Relaxed structures from a DFT study of the gas-phase abstraction SnCl4 + CH3 → SnCl3 + CH3Cl

They can include metastable forms and fragments. Learned potentials proposed many of the starting structures.

A free molecule (3 Cl and 1 Sn atoms, doublet), relaxed in ωB97X-D3(BJ):
4
pbc="F F F"
Sn 0.256 0.525 0.252
Cl 0.988 0.176 -1.915
Cl -2.054 0.661 0.191
Cl 0.811 -1.362 1.472
